Relaxed structures: amorphous In45Zn32Ge23 oxide

A learned potential made each cell by melting and quenching, and DFT then relaxed it at 0 K.

A cell of the glass, with its volume free (Ge9In18O58Zn13), relaxed in r2SCAN+rVV10:
98
Lattice="10.869 0 0 0 10.869 0 0 0 10.869" pbc="T T T"
O 4.181 4.784 0.043
O 4.279 1.431 0.517
O 9.971 3.052 0.485
Ge 8.687 1.725 0.627
Ge 0.391 7.11 0.604
Zn 9.581 9.592 0.664
Ge 0.937 2.641 0.935
In 6.058 5.64 0.896
In 9.226 5.101 0.979
O 3.104 9.71 1.22
O 0.962 0.992 1.305
O 1.907 7.114 1.485
Ge 6.519 9.197 1.512
Ge 3.999 0.26 1.741
O 9.831 7.067 1.662
In 3.059 5.375 1.841
O 5.971 7.577 1.886
O 1.642 3.851 1.989
O 8.162 9.376 2.046
O 7.528 4.722 2.153
O 8.745 1.402 2.313
O 5.513 10.352 2.448
Zn 1.754 9.073 2.492
O 10.805 9.623 2.522
O 4.955 5.243 2.698
O 9.928 4.446 2.838
Zn 10.714 0.701 2.967
O 3.436 0.544 3.37
In 9.416 8.329 3.45
Ge 8.468 4.829 3.777
O 2.311 5.658 3.827
Zn 5.934 6.939 3.778
Zn 7.868 1.456 4.022
O 0.86 2.085 3.98
In 0.726 4.183 3.971
O 2.896 8.574 4.017
O 8.039 6.533 4.116
Zn 5.594 4.127 4.195
In 4.634 9.982 4.521
O 9.497 0.459 4.631
O 7.532 3.484 4.593
O 0.279 7.344 4.572
Ge 2.036 7.182 4.695
In 2.702 1.779 4.881
O 5.995 8.558 5.008
O 6.592 0.586 5.178
O 4.436 3.026 5.297
O 9.74 4.833 5.31
O 5.379 5.753 5.377
O 8.924 8.711 5.463
O 1.931 3.84 5.702
O 1.346 0.245 5.995
Ge 10.522 0.637 6.008
O 4.012 0.406 6.085
Zn 3.741 4.912 6.136
In 9.659 6.86 6.074
O 2.661 6.789 6.276
In 7.46 9.884 6.339
Zn 6.381 6.961 6.398
O 10.361 2.38 6.484
In 5.629 1.824 6.691
In 8.518 3.886 6.751
Ge 0.953 3.247 7.02
O 8.101 5.981 7.262
O 9.574 10.729 7.351
O 6.633 3.471 7.514
In 2.787 0.285 7.738
O 10.798 7.508 7.684
O 6.757 8.348 7.686
O 0.335 4.679 7.814
O 2.043 2.258 7.911
O 6.887 0.466 8.029
In 1.613 6.367 8.029
O 3.365 4.939 8.123
Zn 8.666 1.078 8.646
O 4.52 1.879 8.579
O 9.06 3.02 8.677
In 10.428 9.262 8.688
O 1.33 10.287 8.847
In 7.838 6.978 9.094
Zn 5.552 8.785 9.139
O 4.121 10.052 9.075
Zn 7.249 3.585 9.338
Zn 4.208 6.154 9.399
In 3.36 3.298 9.465
Zn 10.591 3.908 9.509
O 2.654 7.292 9.53
O 8.856 8.563 9.839
In 5.671 0.728 9.874
O 5.823 6.981 9.916
O 1.46 3.224 10.245
In 2.491 9.229 10.197
O 7.724 5.212 10.342
O 9.27 0.423 10.469
O 10.81 5.72 10.475
O 7.138 2.183 10.74
O 0.443 8.711 10.743
O 6.288 9.781 10.751

A cell of the glass, with its volume free (Ge9In18O58Zn13), relaxed in r2SCAN+rVV10:
98
Lattice="10.8139 0 0 0 10.8139 0 0 0 10.8139" pbc="T T T"
O 4.02 4.383 0.279
O 6.101 1.799 0.431
O 1.281 5.814 0.435
O 3.952 7.175 0.626
O 8.883 5.974 0.7
O 1.635 9.018 0.676
O 0.124 0.675 0.811
O 3.914 10.574 1.046
Zn 6.729 10.771 1.226
In 5.691 3.687 1.255
O 10.562 3.76 1.318
Ge 10.57 5.63 1.373
O 8.637 10.452 1.38
In 8.479 8.194 1.52
O 6.428 8.713 1.488
O 10.481 7.54 1.601
In 3.043 5.621 1.806
Ge 1.052 8.448 2.232
Zn 5.43 7.332 2.278
O 5.27 5.453 2.363
In 9.841 0.678 2.681
Ge 3.939 0.091 2.775
O 5.749 0.169 3.043
O 2.157 7.308 2.991
O 10.571 5.542 3.124
O 5.481 2.941 3.174
O 2.447 4.269 3.172
O 0.187 9.637 3.241
O 3.098 1.487 3.331
O 8.154 1.787 3.54
In 0.541 3.624 3.475
O 8.409 7.742 3.655
Ge 6.438 1.648 3.821
O 3.096 9.765 3.803
O 0.255 1.646 3.89
Zn 5.795 5.109 4.195
O 5.115 7.385 4.231
Zn 3.504 3.17 4.346
O 7.59 4.547 4.418
Zn 3.255 7.941 4.499
In 9.14 5.905 4.608
In 1.809 0.51 4.893
In 9.747 9.078 4.931
O 7.878 10.059 4.919
In 6.652 8.395 5.075
Zn 8.571 2.981 5.238
O 10.162 4.07 5.265
O 6.033 1.642 5.54
O 4.541 4.405 5.495
O 2.148 2.536 5.711
O 10.548 7.278 5.668
O 0.223 10.326 5.937
O 7.732 6.894 6.135
O 2.667 7.83 6.35
O 2.973 0.071 6.618
Zn 0.658 3.592 6.555
O 1.589 5.32 6.587
In 7.17 0.202 6.668
O 8.736 1.616 6.723
Ge 1.136 6.997 6.719
In 5.601 3.278 6.91
O 5.794 9.365 6.914
Zn 3.486 5.229 7.041
O 7.574 4.073 7.177
Ge 7.239 5.802 7.378
Zn 3.736 9.332 7.392
In 10.289 0.425 7.615
In 2.631 1.759 7.717
O 5.533 5.662 7.725
O 8.621 9.591 7.691
O 0.523 2.264 7.981
O 3.851 3.416 8.048
O 6.436 1.763 8.277
Zn 8.327 2.59 8.4
O 0.556 7.41 8.355
Zn 9.642 8.159 8.587
Zn 6.981 8.928 8.595
O 8.346 6.337 8.712
O 3.007 5.84 8.973
O 3.929 0.83 9.257
O 3.207 9.069 9.294
O 0.395 10.307 9.313
O 9.305 3.863 9.523
O 6.068 7.657 9.621
Ge 5.576 1.126 9.69
O 9.159 1.136 9.657
Zn 2.782 3.929 9.717
In 4.953 5.933 9.811
In 1.994 7.443 9.971
O 6.318 10.354 9.985
Ge 8.305 5.172 10.074
O 1.966 2.244 10.202
O 9.125 8.861 10.338
In 10.763 2.567 10.392
O 6.667 4.665 10.392
In 2.195 0.054 10.476
Ge 9.801 10.515 10.541
In 4.821 8.95 10.692

A cell of the glass, with its volume free (Ge10In18O60Zn13), relaxed in r2SCAN+rVV10:
101
Lattice="10.9343 0 0 0 10.9343 0 0 0 10.9343" pbc="T T T"
O 3.926 1.265 0.124
O 7.793 7.831 0.282
O 3.007 8.819 0.282
Zn 7.007 0.643 0.434
Ge 9.75 5.079 0.367
Zn 10.741 2.318 0.506
O 4.139 3.939 0.498
O 6.131 9.952 0.715
Ge 9.394 8.091 0.777
In 1.132 9.573 0.803
Zn 6.866 6.115 0.906
In 4.239 10.394 1.193
Zn 2.645 1.962 1.467
O 9.979 6.553 1.481
O 5.246 7.152 1.452
O 9.91 3.823 1.557
Zn 3.207 7.412 1.596
Ge 9.339 0.121 1.679
O 2.302 0.026 1.922
O 2.217 5.773 1.879
O 9.909 9.355 1.956
O 10.689 1.147 2.069
O 7.847 0.687 2.338
O 1.51 8.364 2.62
O 7.347 5.577 2.672
O 2.216 2.89 3.005
Ge 5.59 8.001 2.976
O 4.186 9.102 3.008
O 4.888 0.808 3.102
Zn 9.018 4.771 3.118
Zn 3.092 4.59 3.168
In 0.64 6.593 3.301
O 7.062 8.836 3.422
O 4.816 3.915 3.716
In 2.269 10.008 3.768
In 0.374 2.68 3.887
O 10.778 4.801 3.995
In 6.768 10.896 3.993
Ge 4.912 2.214 4.152
O 5.109 6.913 4.285
In 6.339 5.257 4.481
O 6.626 2.053 4.663
O 2.394 5.826 4.722
O 10.184 7.444 4.654
Zn 8.557 8.454 4.742
O 1.165 0.474 4.855
O 8.338 4.748 5.004
O 9.741 2.012 5.055
O 8.486 10.374 5.269
Zn 3.541 7.237 5.386
Zn 10.264 0.209 5.559
O 2.525 8.979 5.615
O 4.026 1.897 5.656
O 1.475 3.263 5.651
In 8.096 2.93 5.904
In 9.772 5.892 6.022
O 5.895 10.435 6.002
Zn 2.134 1.543 6.233
Ge 2.033 4.797 6.179
O 7.766 7.329 6.181
O 6.102 4.645 6.471
O 0.747 5.692 6.984
Ge 1.56 9.525 7.033
O 10.799 9.832 7.026
In 7.557 0.046 7.124
O 4.238 7.546 7.128
In 4.999 2.989 7.151
O 3.467 4.635 7.152
In 4.5 9.629 7.178
O 6.951 2.061 7.549
O 9.253 3.765 7.548
O 2.669 10.88 7.501
O 9.403 0.894 7.867
Ge 8.001 7.618 7.885
O 0.977 2.128 8.004
In 5.098 5.875 7.955
O 9.57 6.831 8.07
Ge 10.232 2.443 8.257
O 1.721 8.452 8.393
O 8.104 9.357 8.437
O 4.002 2.221 8.784
In 0.651 6.721 8.85
O 6.634 7.073 8.849
O 5.653 4.174 9.121
In 10.041 10.202 9.139
O 4.817 9.42 9.176
In 7.669 3.494 9.265
In 2.296 1.228 9.434
Zn 3.403 8.087 9.448
O 2.695 6.265 9.581
O 9.615 2.712 9.898
Zn 6.384 8.766 10.132
O 0.796 10.93 10.162
Ge 4.836 2.796 10.303
O 0.203 5.231 10.252
O 10.599 8.417 10.419
O 6.518 2.265 10.59
O 8.134 5.111 10.613
O 8.915 0.006 10.884
O 1.592 2.746 10.862
In 2.279 4.751 10.928

A cell of the glass, with its volume free (Ge9In18O58Zn13), relaxed in r2SCAN+rVV10:
98
Lattice="10.8266 0 0 0 10.8266 0 0 0 10.8266" pbc="T T T"
Zn 3.884 1.865 0.101
O 5.849 7.613 0.065
Zn 1.298 3.936 0.335
O 7.768 9.997 0.337
O 0.357 5.712 0.366
O 2.376 9.036 0.418
O 8.182 4.974 0.525
Ge 8.928 8.677 0.701
Ge 6.257 9.091 0.998
O 0.542 0.83 1.095
O 8.255 1.758 1.137
O 5.585 2.032 1.278
O 10.366 3.445 1.295
Ge 9.767 5.093 1.284
O 10.531 8.747 1.338
In 6.631 3.857 1.626
O 3.181 0.633 1.706
O 7.68 8.203 1.919
O 2.123 3.12 2.067
Ge 1.673 1.419 2.251
Zn 3.106 9.417 2.269
O 5.176 9.398 2.317
O 6.218 5.479 2.734
O 9.614 6.123 2.69
Ge 8.254 1.643 2.898
In 4.953 0.824 2.978
O 1.82 8.081 3.01
Zn 10.673 7.813 3.129
O 7.035 0.454 3.456
O 7.797 3.24 3.464
In 7.701 6.748 3.503
O 9.612 0.927 3.734
O 3.021 5.57 3.87
O 1.516 1.244 4.015
Zn 4.921 5.832 4.038
O 4.435 2.538 4.132
In 2.607 3.485 4.076
O 3.754 10.243 4.101
Ge 2.241 7.085 4.383
O 9.184 8.29 4.366
O 5.999 7.384 4.615
In 8.387 10.168 4.755
Zn 5.033 9.006 4.862
O 0.839 3.685 5.043
O 0.641 6.698 5.027
In 10.614 1.914 5.419
Zn 7.806 3.844 5.423
O 8.074 5.805 5.453
O 3.376 7.838 5.485
In 2.408 0.001 5.581
O 5.095 5.124 5.913
O 6.705 9.606 5.901
Zn 4.865 2.2 5.989
In 9.62 7.127 6.156
O 1.081 9.312 6.197
Zn 0.811 5.062 6.265
O 9.271 0.379 6.358
Zn 6.429 6.525 6.395
O 9.261 3.095 6.537
O 4.171 0.513 6.556
O 6.597 2.714 6.66
O 1.088 1.114 6.902
O 3.209 3.202 6.899
Ge 3.772 4.851 7.013
O 2.384 5.874 7.206
In 2.293 7.998 7.33
Zn 8.018 1.45 7.377
O 9 8.745 7.36
O 10.452 5.835 7.538
Ge 7.266 9.155 7.53
In 10.663 10.164 7.701
O 6.586 7.597 8.023
O 3.933 8.932 8.225
Zn 1.899 2.238 8.297
In 9.603 4.122 8.334
O 7.727 5.053 8.429
O 6.906 10.665 8.381
In 4.543 0.117 8.507
O 4.722 5.044 8.495
In 6.367 3.538 8.625
O 0.973 8.533 8.846
O 8.21 2.284 9.259
O 0.358 3.148 9.347
O 5.319 1.934 9.371
O 2.767 0.907 9.505
O 10.44 0.077 9.607
In 7.279 6.415 9.912
Ge 4.049 5.026 10.175
O 9.02 7.553 10.219
In 4.023 8.357 10.166
O 3.044 3.626 10.361
O 3.107 6.467 10.396
Zn 1.425 10.59 10.403
In 6.851 0.972 10.479
In 9.968 1.852 10.637
O 5.251 10.199 10.617
O 5.709 4.729 10.696
In 0.875 7.602 10.661

A cell of the glass, with its volume free (Ge9In18O58Zn13), relaxed in r2SCAN+rVV10:
98
Lattice="10.775 0 0 0 10.775 0 0 0 10.775" pbc="T T T"
In 10.427 1.056 0.207
In 6.542 1.951 0.228
In 9.801 4.278 0.267
O 7.489 7.049 0.292
Zn 3.329 1.445 0.532
O 5.45 5.056 0.592
O 3.102 6.184 0.643
O 3.802 10.349 0.695
O 2.211 2.973 0.974
O 0.534 5.597 1.076
Ge 6.947 5.672 1.247
O 9.368 10.1 1.209
O 4.93 2.319 1.404
Zn 0.294 9.013 1.431
In 3.683 4.238 1.647
Zn 4.527 7.395 1.609
O 1.185 0.025 1.746
O 10.075 2.36 1.88
O 8.393 4.903 1.868
O 7.383 1.278 2.066
Ge 8.233 10.547 2.469
Zn 2.8 10.14 2.616
Zn 8.513 3.057 2.697
Ge 0.879 6.103 2.734
O 6.244 6.516 2.717
O 7.09 9.24 2.828
O 0.854 7.839 2.918
O 4.015 8.492 3.137
O 2.509 5.568 3.188
In 0.29 1.04 3.322
In 5.574 2.045 3.5
O 4.485 3.83 3.547
O 3.969 0.591 3.665
O 10.584 5.143 3.764
O 9.251 0.047 3.902
O 7.22 3.413 4.031
Zn 6.044 5.024 4.109
In 7.686 7.613 4.054
In 5.407 9.845 4.14
In 3.352 7.006 4.448
O 1.508 10.448 4.493
O 6.583 0.69 4.739
O 0.121 2.463 4.798
O 9.518 7.85 4.965
Ge 0.241 4.152 5.163
Zn 3.549 3.995 5.286
O 4.623 5.698 5.394
O 7.365 5.996 5.362
In 0.512 8.912 5.601
O 6.722 8.874 5.599
In 2.971 0.724 5.686
Zn 7.993 3.462 5.777
In 8.175 10.73 5.849
O 1.775 4.607 5.915
O 2.139 7.5 5.958
O 4.348 9.872 6.035
O 4.27 2.394 6.074
O 9.739 4.519 6.322
In 9.095 6.515 6.55
Zn 10.652 1.331 6.725
O 8.77 1.876 6.735
O 9.986 10.187 6.755
O 1.669 1.721 6.983
In 5.934 5.814 7.087
Ge 5.647 9.257 7.128
O 6.835 3.896 7.293
O 1.776 9.747 7.397
In 1.652 5.987 7.501
O 10.764 7.356 7.468
O 5.016 7.667 7.524
Zn 3.169 8.493 7.601
O 7.115 10.082 7.771
O 7.599 6.854 8.033
In 4.78 2.879 8.053
O 4.377 4.946 8.293
Zn 2.168 0.624 8.532
In 8.152 2.697 8.569
O 4.514 9.959 8.605
In 0.222 9.064 8.729
O 6.224 1.771 8.993
O 2.588 7.207 8.989
O 3.252 2.044 9.34
O 1.381 5.056 9.368
Ge 7.793 10.157 9.414
O 8.9 8.755 9.469
O 8.707 0.815 9.641
O 9.599 5.784 9.585
Ge 8.409 6.999 9.59
Zn 4.334 6.238 9.713
O 0.816 10.743 9.732
O 10.571 2.799 9.776
Zn 1.725 3.211 9.813
Ge 4.846 9.606 10.294
O 7.885 3.483 10.472
Ge 1.581 6.474 10.467
O 4.976 7.901 10.605
O 0.639 7.975 10.595
O 6.519 10.227 10.638
